Relaxed structures: amorphous Sb25Ga24Te51

A learned potential made each cell by melting and quenching, and DFT then relaxed it at 0 K.

A cell of the glass, with its volume free (Ga24Sb24Te50), relaxed in r2SCAN+rVV10:
98
Lattice="14.8342 0 0 0 14.8342 0 0 0 14.8342" pbc="T T T"
Ga 0.222 7.79 0.323
Te 8.525 7.911 0.285
Sb 3.585 0.792 0.368
Sb 8.107 3.833 0.399
Te 0.258 10.491 0.498
Te 10.993 11.441 0.671
Te 12.487 7.284 0.888
Ga 8.053 13.879 1.153
Sb 0.628 3.591 1.442
Te 7.077 11.447 1.455
Te 2.256 6.789 1.614
Ga 9.206 9.875 1.816
Te 1.879 13.535 1.909
Ga 14.235 14.384 1.915
Sb 5.771 4.584 1.965
Te 5.87 0.175 2.152
Sb 3.353 9.293 2.314
Sb 3.152 2.655 2.589
Sb 9.344 2.731 2.846
Te 13.65 1.957 2.977
Ga 14.204 10.242 3.031
Te 9.767 14.315 3.055
Ga 12.452 8.547 3.276
Te 9.653 5.706 3.413
Ga 6.973 6.159 3.7
Te 13.205 12.625 3.709
Te 5.764 8.677 3.789
Sb 6.635 2.498 3.879
Sb 2.798 0.285 4.22
Te 10.047 9.228 4.189
Te 13.351 6.181 4.445
Te 1.479 9.61 4.532
Ga 0.417 1.244 4.946
Te 2.682 5.112 4.852
Ga 0.968 7.039 5.114
Te 6.168 12.542 5.165
Ga 8.856 13.195 5.314
Ga 14.19 14.041 5.767
Ga 9.514 5.13 6.013
Te 6.915 4.895 6.137
Sb 10.943 11.726 6.275
Sb 4.863 7.512 6.543
Te 11.205 3.148 6.649
Te 8.388 0.61 6.76
Te 4.245 1.647 6.774
Ga 5.905 14.479 7.038
Te 1.572 13.075 7.07
Te 7.322 8.878 7.183
Te 0.203 2.388 7.273
Sb 12.95 5.538 7.341
Ga 5.765 11.001 7.33
Te 10.575 7.229 7.379
Te 3.461 9.768 7.667
Te 12.321 13.983 7.65
Sb 2.198 4.684 7.827
Te 0.796 7.185 7.768
Ga 2.161 0.69 8.072
Te 13.704 10.06 8.362
Te 9.497 11.039 8.588
Te 4.708 5.839 9.023
Sb 14.563 12.557 9.232
Te 5.914 12.928 9.178
Ga 10.76 2.303 9.261
Sb 9.299 0.085 9.415
Ga 9.63 6.728 9.825
Ga 11.593 10.243 9.959
Te 6.997 1.446 10.284
Te 7.18 7.531 10.309
Te 0.998 4.222 10.534
Te 2.584 0.793 10.616
Sb 2.76 7.131 10.72
Sb 4.306 9.643 10.669
Te 13.004 1.873 10.799
Te 9.765 4.265 10.771
Sb 13.677 6.119 10.759
Ga 3.789 13.362 10.866
Te 2.077 11.376 11.113
Te 11.169 8.101 11.432
Te 12.244 12.079 11.746
Sb 5.229 3.95 11.778
Ga 12.208 4.221 11.93
Te 8.058 10.975 11.914
Te 0.214 7.99 12.494
Ga 6.825 0.328 12.628
Sb 7.267 5.854 12.628
Sb 3.094 5.436 13.035
Ga 9.959 12.204 13.123
Te 5.097 13.243 13.132
Ga 13.239 1.657 13.543
Te 9.208 14.724 13.738
Te 1.024 2.303 13.823
Te 4.57 9.438 13.764
Sb 12.626 9.694 13.882
Sb 5.898 2.338 14.073
Ga 7.173 9.914 14.083
Te 11.854 3.647 14.437
Sb 5.208 6.765 14.448
Te 13.007 14.135 14.508

A cell of the glass, with its volume free (Ga24Sb26Te52), relaxed in r2SCAN+rVV10:
102
Lattice="15.0571 0 0 0 15.0571 0 0 0 15.0571" pbc="T T T"
Ga 14.756 5.542 0.03
Te 14.638 14.869 0.191
Te 4.69 10.182 0.384
Te 3.867 14.351 0.409
Sb 8.67 12.334 0.624
Ga 13.856 2.232 0.672
Sb 11.563 12.805 0.783
Te 12.401 6.586 1.001
Te 11.215 2.291 1.084
Ga 2.727 3.147 1.196
Ga 2.224 10.224 1.301
Te 4.309 5.146 1.646
Te 0.338 3.957 2.109
Te 8.692 5.13 2.087
Te 13.193 10.196 2.16
Te 8.269 14.635 2.285
Te 9.446 10.387 2.665
Te 1.844 8.108 2.915
Te 5.874 8.134 2.897
Te 3.457 1.216 2.985
Ga 11.169 5.626 3.175
Te 2.036 12.157 3.23
Sb 11.129 14.368 3.18
Sb 6.087 2.304 3.308
Ga 14.498 11.821 3.754
Sb 13.93 8.13 3.946
Ga 7.203 10.044 3.913
Te 5.591 12.183 3.905
Te 12.431 3.614 4.404
Sb 4.85 4.628 4.382
Sb 7.404 6.259 4.394
Te 13.948 14.325 4.414
Sb 9.942 2.211 4.551
Sb 10.988 11.815 4.593
Ga 1.991 9.983 4.741
Ga 7.49 13.869 4.732
Te 10.837 7.699 4.789
Sb 2.249 3.052 5.497
Sb 6.64 1.09 5.841
Te 14.603 10.162 5.865
Sb 4.186 14.685 6.016
Ga 5.572 11.195 6.348
Te 8.973 4.082 6.441
Te 7.847 9.855 6.5
Sb 9.038 12.607 6.546
Sb 13.619 5.604 6.578
Te 1.914 5.708 6.691
Te 10.368 0.409 6.766
Te 3.545 9.602 6.86
Ga 12.887 14.617 6.863
Te 14.409 1.668 7.274
Sb 10.885 6.336 7.4
Te 1.348 13.044 7.387
Te 3.35 1.758 7.845
Te 5.884 5.397 7.843
Te 5.497 13.169 8.112
Sb 11.934 9.001 8.378
Te 14.429 7.728 8.543
Te 12.76 12.591 8.524
Ga 10.237 2.553 8.637
Ga 13.833 3.876 8.625
Ga 1.154 0.264 8.7
Ga 3.219 11.768 8.667
Sb 5.803 8.046 8.89
Sb 3.054 4.918 9.115
Te 7.77 2.374 9.919
Te 11.708 4.634 10.05
Ga 6.87 4.855 10.324
Te 8.234 7.217 10.282
Sb 10.486 13.439 10.344
Te 3.503 7.461 10.538
Te 11.493 0.972 10.649
Te 0.566 4.372 10.571
Ga 13.747 6.299 10.669
Te 0.504 10.368 10.687
Te 6.81 10.798 10.821
Ga 14.277 12.849 10.798
Sb 11.223 9.537 11.064
Sb 3.324 10.6 11.079
Te 0.583 15.011 11.193
Te 4.732 14.957 11.177
Ga 6.187 13.026 12.267
Sb 5.097 4.739 12.359
Ga 7.451 8.739 12.383
Sb 12.202 12.249 12.35
Sb 8.933 1.934 12.49
Te 12.865 7.88 12.623
Te 8.535 14.113 12.915
Te 9.629 5.211 13.043
Ga 0.177 9.114 13.09
Ga 4.361 1.002 13.52
Te 13.699 3.677 13.45
Sb 4.055 12.218 13.633
Te 2.344 2.641 13.754
Te 1.53 7.007 13.941
Te 5.895 7.05 13.868
Te 6.455 2.727 13.972
Sb 12.104 14.837 13.967
Te 9.232 9.118 14.254
Te 0.577 11.185 14.557
Ga 11.495 4.44 14.653
Ga 8.389 6.668 14.861

A cell of the glass, with its volume free (Ga24Sb24Te50), relaxed in r2SCAN+rVV10:
98
Lattice="14.7565 0 0 0 14.7565 0 0 0 14.7565" pbc="T T T"
Te 12.56 2.921 0.093
Te 8.474 1.279 0.239
Sb 7.88 4.81 0.174
Te 7.167 7.535 0.184
Te 1.765 8.594 0.217
Te 12.705 10.626 0.819
Sb 3.029 1.748 0.915
Ga 1.452 6.064 0.934
Ga 12.107 5.434 0.961
Ga 10.403 2.385 1.531
Sb 8.858 12.442 1.523
Sb 9.425 8.416 1.629
Sb 5.025 14.488 1.734
Te 3.887 5.131 1.884
Ga 14.55 8.893 1.89
Te 14.365 0.152 1.971
Sb 6.667 2.032 2.3
Te 9.76 4.874 2.321
Sb 4.33 7.975 2.389
Sb 11.545 13.355 2.409
Te 14.026 6.369 2.577
Te 8.185 10.345 3.244
Te 4.035 11.102 3.203
Te 10.815 1.081 3.791
Te 0.282 10.612 3.805
Te 0.814 3.528 4.076
Ga 4.986 13.416 4.209
Te 1.156 14.048 4.166
Ga 8.132 1.024 4.318
Te 6.431 7.675 4.296
Ga 2.986 5.137 4.425
Te 2.243 7.622 4.365
Te 11.436 8.172 4.749
Te 7.548 13.333 4.967
Sb 6.663 4.955 5.112
Te 4.613 1.791 5.158
Te 11.617 12.46 5.168
Ga 2.022 1.56 5.318
Ga 12.964 10.178 5.292
Sb 3.236 10.366 5.79
Te 11.799 4.025 6.129
Sb 13.747 14.387 6.214
Ga 14.428 3.857 6.475
Te 3.57 13.196 6.517
Ga 12.332 6.6 6.596
Te 8.139 2.411 6.668
Sb 4.294 4.449 6.657
Te 6.105 10.383 6.686
Te 8.295 6.498 6.928
Te 0.146 6.277 7.408
Sb 9.122 13.711 7.56
Te 0.825 1.779 7.694
Te 13.74 10.272 7.884
Te 9.355 10.891 7.873
Sb 0.498 12.698 8.03
Sb 5.726 1.748 8.09
Ga 6.458 8.161 8.053
Te 4.12 7.052 8.258
Ga 5.415 12.277 8.445
Sb 10.668 2.925 8.814
Te 11.343 7.403 8.901
Ga 11.589 11.258 9.203
Te 11.729 13.893 9.38
Sb 6.961 14.203 9.443
Sb 9.105 5.349 9.534
Sb 3.152 0.04 9.843
Ga 13.558 6.266 9.809
Te 2.43 4.207 10.05
Te 12.978 3.702 10.447
Te 6.627 3.834 10.395
Ga 5.399 6.13 10.402
Te 3.923 11.09 10.374
Te 7.329 8.22 10.571
Ga 0.69 13.846 10.586
Te 0.165 7.755 11.367
Te 11.8 9.983 11.443
Te 9.466 1.733 11.502
Ga 2.532 2.046 11.477
Ga 10.36 14.017 11.654
Te 8.573 12.072 11.754
Ga 1.818 5.879 11.929
Ga 5.288 9.376 11.863
Te 0.714 11.578 12.064
Sb 4.318 13.58 12.178
Te 0.181 1.099 12.391
Ga 11.24 3.448 12.538
Te 4.25 6.943 12.63
Sb 9.634 5.526 12.727
Ga 13.012 11.615 13.071
Te 4.512 1.848 13.27
Te 11.981 13.93 13.688
Te 11.665 7.084 13.793
Te 0.986 4.327 13.866
Sb 6.872 13.001 13.855
Sb 2.448 12.449 14.124
Te 5.666 10.505 14.238
Sb 10.01 10.481 14.454
Ga 1.325 0.045 14.576

A cell of the glass, with its volume free (Ga24Sb26Te52), relaxed in r2SCAN+rVV10:
102
Lattice="15.0414 0 0 0 15.0414 0 0 0 15.0414" pbc="T T T"
Te 3.944 0.932 0.482
Ga 6.84 13.296 0.65
Te 13.198 4.792 0.794
Te 7.795 0.756 0.908
Sb 8.894 11.556 0.885
Te 14.604 8.565 0.992
Te 12.37 0.713 1.14
Ga 3.282 11.647 1.16
Sb 3.712 7.603 1.285
Te 1.474 4.121 1.417
Te 12.467 11.901 1.394
Te 6.684 9.543 1.523
Sb 4.281 3.359 1.862
Te 10.886 7.625 2.143
Sb 4.766 13.5 2.366
Ga 12.311 3.029 2.528
Te 0.748 0.022 2.641
Sb 14.979 12.366 2.68
Te 2.477 9.7 2.938
Ga 11.656 10.029 2.987
Te 10.008 3.828 3.427
Te 9.48 14.23 3.395
Te 6.987 6.284 3.668
Sb 13.355 6.707 3.895
Ga 0.907 4.061 4.028
Ga 9.156 7.721 4.122
Sb 4.87 10.835 4.144
Ga 9.187 1.561 4.448
Te 9.469 10.503 4.457
Te 6.556 1.895 4.73
Te 13.712 2.865 4.748
Te 13.492 9.396 4.861
Te 2.673 2.66 5.275
Te 1.011 6.397 5.262
Sb 0.993 0.382 5.406
Sb 4.689 7.88 5.41
Te 13.231 12.885 5.371
Ga 6.736 4.433 5.598
Te 2.749 11.949 5.687
Sb 3.772 14.576 5.675
Sb 11.906 5.176 5.94
Sb 10.308 13.283 5.984
Te 6.989 12.928 6.198
Ga 11.28 9.626 6.358
Te 10.001 7.344 6.583
Te 9.996 0.944 6.943
Ga 7.243 0.505 7.018
Te 4.537 5.278 6.971
Sb 6.891 8.746 7.06
Sb 2.677 9.151 7.233
Te 8.343 4.341 7.62
Ga 0.538 5.732 7.83
Ga 13.732 12.338 7.93
Te 13.211 6.874 8.071
Sb 2.84 0.152 8.355
Ga 6.125 12.161 8.529
Te 11.796 10.728 8.644
Sb 6.635 6.314 8.696
Te 0.627 3.351 8.763
Te 4.908 9.804 8.886
Sb 14.045 14.828 8.9
Te 1.011 11.378 9.126
Ga 6.26 0.893 9.226
Sb 4.219 2.591 9.219
Te 11.569 3.309 9.286
Te 2.251 7.149 9.301
Te 8.286 11.452 10.011
Te 4.695 13.809 9.977
Ga 11.976 5.698 10.205
Sb 0.011 8.791 10.521
Te 11.759 14.295 10.573
Te 9.872 7.233 10.735
Sb 0.821 13.711 10.821
Te 8.161 0.855 11.057
Te 6.809 4.057 11.058
Ga 0.324 4.179 11.245
Ga 12.052 1.817 11.302
Ga 8.153 13.485 11.873
Sb 3.445 1.965 11.967
Te 13.802 6.153 12.062
Ga 8.104 5.969 12.171
Ga 7.317 10.348 12.219
Te 2.708 4.655 12.278
Te 6.133 7.968 12.346
Te 13.147 10.557 12.407
Te 14.487 1.898 12.467
Te 1.966 9.074 12.601
Sb 13.569 13.344 12.614
Te 10.476 2.724 13.224
Te 5.996 12.538 13.163
Sb 6.022 2.395 13.266
Te 10.196 13.265 13.613
Te 9.443 9.732 13.738
Ga 0.108 10.229 14.117
Ga 12.856 2.671 14.43
Sb 5.142 4.895 14.543
Ga 7.606 8.006 14.611
Sb 4.507 9.851 14.665
Ga 10.081 0.593 14.799
Sb 1.393 6.751 14.795
Te 8.106 5.455 14.879
Te 1.071 12.549 14.957

A cell of the glass, with its volume free (Ga24Sb24Te50), relaxed in r2SCAN+rVV10:
98
Lattice="14.8377 0 0 0 14.8377 0 0 0 14.8377" pbc="T T T"
Ga 10.735 0.506 0.244
Te 9.077 13.185 0.195
Sb 6.682 2.844 0.598
Te 3.254 6.51 0.777
Sb 1.081 12.611 0.805
Te 10.125 9.256 0.891
Sb 5.207 10.441 0.99
Te 4.991 13.265 0.971
Sb 13.012 12.107 1.073
Te 3.905 2.105 1.193
Sb 14.508 3.527 1.249
Te 13.915 6.379 1.235
Ga 2.256 4.27 1.618
Te 9.979 4.757 1.684
Te 0.648 0.414 1.866
Sb 6.473 7.374 1.916
Sb 11.317 7.09 2.628
Te 11.678 1.273 2.663
Te 13.422 9.872 2.861
Ga 13.327 14.021 2.891
Te 6.034 4.779 2.982
Te 2.288 11.717 3.23
Sb 0.701 7.558 3.33
Ga 8.5 4.217 3.81
Te 8.565 8.066 3.756
Ga 14.647 3.714 3.93
Te 7.813 1.588 4.079
Te 9.725 12.522 4.088
Sb 6.742 10.952 4.219
Te 2.065 5.095 4.258
Sb 2.786 14.677 4.316
Te 4.488 9.073 4.414
Ga 10.07 0.266 4.481
Ga 0.166 11.051 4.572
Sb 5.659 13.637 4.628
Te 12.412 4.923 4.797
Te 13.672 13.171 5.443
Te 3.958 2.273 5.505
Sb 6.518 7.373 5.746
Te 14.649 1.819 5.866
Sb 14.115 7.18 5.874
Te 11.722 8.888 5.868
Ga 11.497 11.673 5.854
Te 8.809 4.876 6.319
Ga 3.588 10.512 6.479
Ga 8.283 2.326 6.667
Te 1.012 9.749 6.696
Ga 12.523 3.189 6.85
Sb 7.62 9.839 6.797
Sb 3.566 13.18 6.755
Te 10.739 1.176 6.977
Ga 2.051 2.231 7.232
Sb 6.429 13.42 7.418
Te 4.398 7.392 8.015
Te 10.64 11.828 8.287
Te 6.729 1.197 8.432
Te 1.886 4.619 8.531
Ga 11.142 9.3 8.477
Sb 5.3 10.063 8.508
Te 12.771 5.005 8.874
Te 2.605 0.535 9.135
Te 9.211 7.742 9.218
Te 13.587 8.815 9.448
Sb 4.274 3.564 9.805
Sb 5.971 5.993 9.932
Te 13.59 13.274 10.017
Te 8.892 3.646 10.124
Ga 10.473 5.702 10.216
Sb 2.341 7.885 10.286
Te 2.148 10.839 10.291
Ga 0.011 4.244 10.432
Ga 0.624 0.12 10.766
Te 9.11 14.337 10.837
Ga 14.341 10.974 10.881
Sb 10.722 1.736 11.225
Te 10.083 10.655 11.635
Ga 13.534 7.687 11.803
Sb 4.77 7.875 11.839
Te 14.287 2.187 11.866
Te 6.129 11.93 11.87
Te 0.687 6.134 12.231
Te 3.009 3.626 12.345
Ga 3.53 11.841 12.398
Te 11.389 6.489 12.68
Ga 10.443 13.024 12.677
Te 6.416 1.167 12.825
Te 2.214 14.183 12.868
Ga 11.281 9.179 13.334
Te 13.917 9.84 13.337
Ga 3.888 1.349 13.441
Te 6.705 4.821 13.416
Ga 4.254 5.796 13.37
Te 12.631 14.244 13.596
Te 9.973 2.629 13.811
Sb 7.443 10.053 13.928
Ga 6.698 13.621 13.878
Te 2.974 9.957 14.115
Sb 8.328 7.059 14.579

A cell of the glass, with its volume free (Ga24Sb26Te52), relaxed in r2SCAN+rVV10:
102
Lattice="14.9851 0 0 0 14.9851 0 0 0 14.9851" pbc="T T T"
Te 11.657 12.858 0.137
Ga 1.126 10.464 0.177
Te 4.51 13.561 0.203
Te 9.465 3.801 0.498
Te 4.468 7.209 0.676
Te 8.819 7.55 0.791
Ga 6.539 8.755 1.181
Sb 5.337 4.513 1.408
Te 1.556 1.701 1.501
Ga 9.594 11.518 1.585
Te 14.134 9.613 1.707
Sb 2.1 13.954 1.724
Ga 12.789 5.192 1.795
Te 0.418 5.366 1.772
Te 3.21 10.541 1.763
Sb 13.038 2.526 2.039
Te 6.42 1.641 2.145
Ga 12.808 11.797 2.241
Sb 10.467 1.293 2.5
Te 8.18 13.509 2.52
Te 13.944 13.973 3.131
Sb 2.338 8.093 3.313
Te 11.023 10.53 3.68
Te 6.625 9.468 3.828
Te 8.184 5.32 3.874
Sb 0.982 10.52 4.033
Te 3.211 3.672 4.131
Te 11.906 6.474 4.06
Ga 4.796 1.506 4.206
Ga 0.669 4.483 4.153
Te 3.513 14.189 4.431
Sb 9.269 2.816 4.673
Sb 6.742 12.252 4.701
Sb 11.784 14.948 4.713
Ga 4.271 8.774 5.01
Te 13.808 2.823 5.132
Sb 9.754 12.799 5.195
Sb 1.069 0.63 5.507
Te 1.305 6.387 5.811
Ga 13.813 7.163 5.8
Sb 11.446 4.264 5.905
Te 13.938 9.731 6.076
Te 6.179 2.6 6.35
Ga 7.843 6.38 6.278
Ga 4.276 4.425 6.404
Te 3.078 10.81 6.403
Te 9.638 8.444 6.639
Te 5.233 6.893 6.804
Te 8.15 14.811 6.806
Te 14.753 13.547 6.976
Te 6.624 10.946 7.438
Ga 1.064 9.724 7.749
Te 11.245 12.036 7.663
Te 11.214 1.58 7.934
Te 4.33 14.402 8.033
Sb 1.058 1.645 8.243
Te 13.085 6.107 8.203
Te 8.878 4.941 8.306
Ga 12.573 14.324 8.335
Ga 9.052 10.466 8.36
Ga 6.774 13.347 8.465
Ga 10.584 6.984 8.619
Ga 5.094 1.819 8.723
Te 3.089 3.608 8.753
Te 2.06 7.796 9.321
Sb 1.96 14.26 9.683
Sb 13.111 2.522 9.814
Te 14.781 10.874 9.804
Te 6.276 8.446 9.987
Sb 6.62 5.629 10.116
Te 7.097 2.067 10.357
Sb 14.217 7.823 10.395
Te 13.289 14.852 10.857
Te 11.004 7.98 10.966
Ga 1.953 9.886 11.041
Sb 9.032 10.209 10.997
Te 7.257 12.931 10.992
Sb 9.762 14.274 10.976
Sb 11.37 11.866 11.219
Te 3.914 11.511 11.283
Te 10.946 3.875 11.397
Te 0.097 4.905 11.555
Te 2.839 0.683 11.943
Te 4.198 5.221 12.13
Sb 7.955 6.505 12.722
Sb 5.455 7.995 12.772
Ga 6.735 1.585 12.922
Ga 2.93 13.255 13.005
Ga 12.942 4.617 13.097
Te 1.02 8.624 13.185
Te 9.088 0.264 13.562
Ga 10.586 2.414 13.603
Sb 1.886 5.778 13.631
Sb 11.695 10.444 13.692
Te 0.551 12.725 13.997
Te 13.147 2.14 14.146
Sb 7.06 4.134 14.062
Te 6.655 10.486 14.154
Te 12.325 6.585 14.61
Ga 5.154 1.09 14.743
Sb 3.316 3.07 14.738
Ga 9.222 9.944 14.761
